Relaxed structures: P212121 Rb2S5(001) on Fd-3m Si(110)

3 cells of Rb2S5(001) on 6 of Si(110), with [010] along [1-1-2]; the film is strained by −2.5% and −4.4% in the plane and +3.1% along its normal. The learned potential PET-MAD placed the film on the substrate, for up to three pairs of terminations. DFT then relaxed up to 6 Å on each side of the interface, with the rest of the substrate held and the rest of the film rigid, and the same atoms of each slab alone.

The interface (12 H, 36 Rb, 90 S and 144 Si atoms), relaxed in r2SCAN+rVV10:
282
Lattice="3.8403 5.431 0 -15.3612 10.862 0 0 0 64" pbc="T T F"
H 0.008 2.223 7.269
H -5.749 4.58 7.268
H -1.909 4.58 7.268
H 1.932 4.58 7.268
H -7.672 7.654 7.269
H -3.832 7.654 7.269
H 0.008 7.654 7.269
H -13.43 10.011 7.268
H -9.589 10.011 7.268
H -5.749 10.011 7.268
H -11.513 13.085 7.269
H -7.672 13.085 7.269
Si 0.008 1.355 8.485
Si -5.753 5.451 8.484
Si -1.913 5.451 8.484
Si 1.927 5.451 8.484
Si -7.672 6.786 8.485
Si -3.832 6.786 8.485
Si 0.008 6.786 8.485
Si -13.434 10.882 8.484
Si -9.593 10.882 8.484
Si -5.753 10.882 8.484
Si -11.513 12.217 8.485
Si -7.672 12.217 8.485
Si -3.834 2.723 10.384
Si 0.006 2.723 10.384
Si -5.754 4.077 10.383
Si -1.914 4.077 10.383
Si 1.927 4.077 10.383
Si -11.515 8.154 10.384
Si -7.675 8.154 10.384
Si -3.834 8.154 10.384
Si -13.434 9.508 10.383
Si -9.594 9.508 10.383
Si -5.754 9.508 10.383
Si -11.515 13.585 10.384
Si 0.004 1.359 12.297
Si -5.758 5.435 12.298
Si -1.918 5.435 12.298
Si 1.922 5.435 12.298
Si -7.677 6.79 12.297
Si -3.836 6.79 12.297
Si 0.004 6.79 12.297
Si -13.439 10.866 12.298
Si -9.598 10.866 12.298
Si -5.758 10.866 12.298
Si -11.517 12.221 12.297
Si -7.677 12.221 12.297
Si -3.84 2.716 14.212
Si 0 2.716 14.212
Si -5.76 4.073 14.212
Si -1.92 4.073 14.212
Si 1.92 4.073 14.212
Si -11.521 8.147 14.212
Si -7.681 8.146 14.212
Si -3.84 8.146 14.212
Si -13.441 9.504 14.212
Si -9.601 9.504 14.212
Si -5.76 9.504 14.212
Si -11.521 13.578 14.212
Si 0 1.358 16.132
Si -5.76 5.431 16.132
Si -1.92 5.431 16.132
Si 1.92 5.431 16.132
Si -7.681 6.789 16.132
Si -3.84 6.789 16.132
Si 0 6.789 16.132
Si -13.441 10.862 16.132
Si -9.601 10.862 16.132
Si -5.76 10.862 16.132
Si -11.521 12.22 16.132
Si -7.681 12.22 16.132
Si -3.84 2.715 18.052
Si 0 2.716 18.052
Si -5.76 4.073 18.052
Si -1.92 4.073 18.052
Si 1.92 4.073 18.052
Si -11.521 8.146 18.052
Si -7.681 8.146 18.052
Si -3.84 8.146 18.052
Si -13.441 9.504 18.052
Si -9.601 9.504 18.052
Si -5.76 9.504 18.052
Si -11.521 13.578 18.052
Si 0 1.358 19.972
Si -5.76 5.431 19.972
Si -1.92 5.431 19.972
Si 1.92 5.431 19.972
Si -7.681 6.789 19.972
Si -3.84 6.789 19.972
Si 0 6.789 19.972
Si -13.441 10.862 19.972
Si -9.601 10.862 19.972
Si -5.76 10.862 19.972
Si -11.521 12.22 19.972
Si -7.681 12.22 19.972
Si -3.84 2.715 21.892
Si 0 2.716 21.892
Si -5.76 4.073 21.892
Si -1.92 4.073 21.892
Si 1.92 4.073 21.892
Si -11.521 8.146 21.892
Si -7.681 8.146 21.892
Si -3.84 8.146 21.892
Si -13.441 9.504 21.892
Si -9.601 9.504 21.892
Si -5.76 9.504 21.892
Si -11.521 13.578 21.892
Si 0 1.358 23.812
Si -5.76 5.431 23.812
Si -1.92 5.431 23.812
Si 1.92 5.431 23.812
Si -7.681 6.789 23.812
Si -3.84 6.789 23.812
Si 0 6.789 23.812
Si -13.441 10.862 23.812
Si -9.601 10.862 23.812
Si -5.76 10.862 23.812
Si -11.521 12.22 23.812
Si -7.681 12.22 23.812
Si -0.004 2.712 25.73
Si 1.909 4.071 25.703
Si -7.661 8.165 25.737
Si -3.84 8.159 25.727
Si -9.606 9.476 25.691
Si -11.544 13.594 25.681
Si -7.697 13.575 25.719
Si -3.842 2.719 25.769
Si -5.768 4.098 25.778
Si -1.922 4.085 25.753
Si -5.737 9.531 25.779
Si -9.617 14.941 25.783
Si -9.613 10.886 27.541
Si -11.575 12.151 27.497
Si 1.945 5.431 27.617
Si -3.818 6.78 27.632
Si -7.697 12.238 27.632
Si 0.015 1.376 27.663
Si -1.919 5.398 27.71
Si -5.777 5.505 27.711
Si 0.01 6.743 27.681
Si -7.695 6.893 27.722
Si -5.758 10.936 27.715
Si -13.478 10.79 27.805
Si 1.893 4 29.424
Si -9.892 9.524 29.405
Si -11.554 13.512 29.372
Si -3.719 2.788 29.499
Si -0.158 2.85 29.519
Si -3.883 8.203 29.454
Si -1.898 9.411 29.511
Si -7.801 8.412 29.576
Si -5.742 9.573 29.659
Si -7.631 13.276 29.703
Si -9.522 14.63 29.667
Si -1.957 4.339 29.807
S 0.072 1.215 30.901
S -11.914 11.984 30.893
S -10.152 10.899 31.122
S -8.036 7.319 31.446
S -3.116 2.355 31.574
S -5.539 4.719 31.58
S -6.008 6.721 31.67
S -4.823 9.456 31.807
S -13.464 9.786 31.84
Rb -2.769 6.864 32.373
Rb -7.438 11.228 32.383
Rb 2.695 3.982 32.679
S 0.219 6.047 32.737
S 0.192 1.898 32.843
S -9.636 13.467 33.087
S -4.908 10.357 33.776
Rb -12.253 11.575 34.469
Rb -1.948 3.975 34.576
S -0.233 6.835 34.598
Rb -7.002 7.836 34.694
S -10.265 14.28 34.872
Rb -2.127 9.507 35.168
Rb -7.262 13.279 35.425
Rb 2.872 5.957 35.506
S -3.976 6.72 35.524
S -9.002 10.392 35.468
S 1.133 3.155 35.556
S -2.879 6.432 37.233
S -7.999 10.053 37.233
S -13.12 13.674 37.233
S -1.913 2.604 37.841
S -3.845 3.281 37.779
S -7.034 6.224 37.841
S -8.966 6.902 37.779
S -12.154 9.845 37.841
S -14.086 10.522 37.779
Rb 0.145 5.228 38.059
Rb -4.975 8.848 38.059
Rb -10.095 12.469 38.059
S -3.914 5.204 38.554
S -9.034 8.825 38.554
S -14.155 12.445 38.554
S 2.576 4.628 40.581
S -2.544 8.249 40.581
S -7.665 11.87 40.581
Rb -2.527 3.061 41.046
Rb -7.647 6.682 41.046
Rb -12.768 10.303 41.046
S -0.548 5.723 41.254
S -5.669 9.344 41.254
S -10.789 12.964 41.254
S 0.716 4.123 41.366
S -4.405 7.744 41.366
S -9.525 11.364 41.366
S -0.392 0.586 41.852
S -5.512 4.207 41.852
S -10.633 7.828 41.852
S -0.984 8.773 43.569
S -6.105 12.393 43.569
S -11.225 16.014 43.569
Rb -2.876 6.008 43.85
Rb -7.996 9.629 43.85
Rb -13.117 13.25 43.85
Rb 1.006 6.052 44.269
Rb -4.115 9.672 44.269
Rb -9.235 13.293 44.269
S -0.979 3.385 44.564
S -6.1 7.005 44.564
S -11.22 10.626 44.564
S -2.068 3.726 46.26
S -7.188 7.347 46.26
S -12.309 10.968 46.26
S -1.119 6.879 46.782
S -6.24 10.5 46.782
S -11.36 14.12 46.782
S 2.067 3.927 46.853
S -3.053 7.548 46.853
S -8.174 11.169 46.853
Rb 0.021 1.295 47.077
Rb -5.099 4.916 47.077
Rb -10.22 8.536 47.077
S -1.032 4.963 47.572
S -6.152 8.584 47.572
S -11.273 12.205 47.572
S -2.413 1.901 49.586
S -7.533 5.522 49.586
S -12.654 9.143 49.586
Rb -2.423 7.1 50.062
Rb -7.543 10.721 50.062
Rb -12.664 14.341 50.062
S -4.404 4.444 50.269
S -9.524 8.065 50.269
S -14.645 11.685 50.269
S -0.56 2.417 50.376
S -5.68 6.037 50.376
S -10.8 9.658 50.376
S 0.557 5.945 50.865
S -4.564 9.566 50.865
S -9.684 13.187 50.865
S -0.142 6.794 52.582
S -5.262 10.415 52.582
S -10.383 14.036 52.582
Rb -2.106 4.113 52.924
Rb -7.226 7.733 52.924
Rb -12.346 11.354 52.924
Rb 2.991 5.91 53.297
Rb -2.13 9.53 53.297
Rb -7.25 13.151 53.297
S 1.147 3.169 53.618
S -3.973 6.79 53.618
S -9.094 10.411 53.618
S -2.68 6.559 55.173
S -7.8 10.179 55.173
S -12.921 13.8 55.173
S -2.054 2.437 55.999
S -3.819 3.459 55.987
S -7.175 6.057 55.999
S -8.94 7.08 55.987
S -12.295 9.678 55.999
S -14.06 10.701 55.987
Rb 0.075 4.984 56.323
Rb -5.046 8.605 56.323
Rb -10.166 12.226 56.323
S -3.534 5.372 56.702
S -8.655 8.993 56.702
S -13.775 12.614 56.702

The strained slab of P212121 Rb2S5(001) alone (36 Rb and 90 S atoms), relaxed in r2SCAN+rVV10:
126
Lattice="3.8403 5.431 0 -15.3612 10.862 0 0 0 38.4" pbc="T T F"
S 1.373 7.089 6.592
S -12.635 9.014 6.605
S -3.728 10.725 6.593
Rb -2.304 7.227 6.986
Rb -7.421 10.852 6.979
Rb -12.555 14.475 6.975
S -0.696 2.412 7.327
S -4.353 4.579 7.275
S -5.793 6.031 7.338
S -9.442 8.187 7.276
S -14.605 11.832 7.263
S -10.843 9.674 7.382
S 0.519 5.821 8.033
S -4.593 9.451 8.021
S -9.689 13.13 7.973
S -10.378 14.107 9.63
S -0.136 6.864 9.66
S -5.257 10.482 9.653
Rb -2.106 4.198 9.945
Rb -7.222 7.817 9.947
Rb -12.345 11.441 9.942
Rb 2.997 5.982 10.319
Rb -2.128 9.599 10.323
Rb -7.248 13.215 10.32
S 1.149 3.215 10.633
S -3.974 6.833 10.634
S -9.097 10.451 10.634
S -2.912 6.479 12.345
S -8.032 10.099 12.345
S -13.152 13.72 12.345
S -3.878 3.328 12.891
S -8.998 6.948 12.891
S -14.119 10.569 12.891
S -1.946 2.65 12.954
S -7.066 6.271 12.954
S -12.187 9.892 12.954
Rb 0.113 5.274 13.172
Rb -5.008 8.895 13.172
Rb -10.128 12.516 13.172
S -3.947 5.251 13.666
S -9.067 8.871 13.666
S -14.187 12.492 13.666
S 2.544 4.675 15.693
S -2.577 8.296 15.693
S -7.697 11.916 15.693
Rb -2.559 3.108 16.159
Rb -7.68 6.728 16.159
Rb -12.8 10.349 16.159
S -0.581 5.77 16.366
S -5.701 9.39 16.366
S -10.822 13.011 16.366
S 0.683 4.169 16.478
S -4.437 7.79 16.478
S -9.557 11.411 16.478
S -0.424 0.633 16.965
S -5.545 4.254 16.965
S -10.665 7.874 16.965
S -1.017 8.819 18.682
S -6.137 12.44 18.682
S -11.258 16.06 18.682
Rb -2.908 6.055 18.962
Rb -8.029 9.676 18.962
Rb -13.149 13.296 18.962
Rb 0.973 6.098 19.381
Rb -4.147 9.719 19.381
Rb -9.268 13.34 19.381
S -1.012 3.431 19.677
S -6.132 7.052 19.677
S -11.253 10.672 19.677
S -2.1 3.773 21.372
S -7.221 7.394 21.372
S -12.341 11.014 21.372
S -1.152 6.926 21.895
S -6.272 10.546 21.895
S -11.393 14.167 21.895
S 2.034 3.974 21.965
S -3.086 7.595 21.965
S -8.206 11.215 21.965
Rb -0.012 1.341 22.19
Rb -5.132 4.962 22.19
Rb -10.252 8.583 22.19
S -1.064 5.01 22.685
S -6.185 8.631 22.685
S -11.305 12.251 22.685
S -2.445 1.948 24.698
S -7.566 5.568 24.698
S -12.686 9.189 24.698
Rb -2.455 7.146 25.174
Rb -7.576 10.767 25.174
Rb -12.696 14.388 25.174
S -4.436 4.49 25.382
S -9.557 8.111 25.382
S -14.677 11.732 25.382
S -0.592 2.463 25.489
S -5.712 6.084 25.489
S -10.833 9.704 25.489
S 0.524 5.992 25.978
S -4.596 9.613 25.978
S -9.717 13.233 25.978
S -0.174 6.841 27.694
S -5.295 10.462 27.694
S -10.415 14.082 27.694
Rb -2.138 4.159 28.037
Rb -7.258 7.78 28.037
Rb -12.379 11.4 28.037
Rb 2.958 5.956 28.41
Rb -2.162 9.577 28.41
Rb -7.282 13.197 28.41
S 1.114 3.216 28.731
S -4.006 6.836 28.731
S -9.126 10.457 28.731
S -2.712 6.605 30.286
S -7.833 10.226 30.286
S -12.953 13.847 30.286
S -2.087 2.483 31.111
S -3.852 3.506 31.099
S -7.207 6.104 31.111
S -8.972 7.127 31.099
S -12.328 9.725 31.111
S -14.093 10.747 31.099
Rb 0.042 5.031 31.436
Rb -5.078 8.652 31.436
Rb -10.198 12.272 31.436
S -3.567 5.419 31.815
S -8.687 9.04 31.815
S -13.807 12.66 31.815
